Relaxed surfaces of YOs2B2 (Fddd)

Miller indices refer to the conventional cell with roughly a = 6.5 Å, b = 8.9 Å, c = 9.9 Å. A slab's termination, or an adsorbate's site, needn't be the most stable one. Unless it was free, the lattice is the bulk crystal's, which may come from another functional.

A (111) slab with N added as an adsorbate (B8NOs8Y4), relaxed in RPBE with the first 11 atoms held:
21
Lattice="5.62 0 0 -2.0296 5.612 0 0 0 23.5832" pbc="T T F"
Y 4.322 1.185 6.599
B 2.883 3.433 6.821
Os 1.474 1.956 7.025
B 2.172 0.283 7.952
Os -1.225 4.215 7.967
Os 1.586 4.402 8.185
B 0.099 2.731 8.483
Os 0.595 0.917 9.424
B 3.007 4.758 9.659
Y 3.434 2 10.006
Y 0.625 4.03 11.078
B 1.135 1.184 11.433
Os 3.406 5.081 11.699
B 3.995 3.332 12.619
Os 2.603 1.684 12.867
Os -0.214 1.883 13.001
B 4.036 0.186 13.167
B 1.233 2.582 14.193
Os 2.652 4.088 14.237
Y -0.138 4.974 14.542
N 3.507 4.538 15.678

A (111) slab with N added as an adsorbate (B8NOs8Y4), relaxed in RPBE with the first 11 atoms held:
21
Lattice="5.62 0 0 -2.0296 5.612 0 0 0 23.5832" pbc="T T F"
Y 4.322 1.185 6.599
B 2.883 3.433 6.821
Os 1.474 1.956 7.025
B 2.172 0.283 7.952
Os -1.225 4.215 7.967
Os 1.586 4.402 8.185
B 0.099 2.731 8.483
Os 0.595 0.917 9.424
B 3.007 4.758 9.659
Y 3.434 2 10.006
Y 0.625 4.03 11.078
B 1.057 1.243 11.467
Os 3.424 5.09 11.647
B 3.977 3.357 12.68
Os 2.49 1.725 12.938
B 3.893 0.184 13.07
Os -0.327 1.818 13.071
Os 2.544 4.181 14.1
B 1.037 2.488 14.458
Y -0.327 4.935 14.512
N 1.278 3.491 15.44
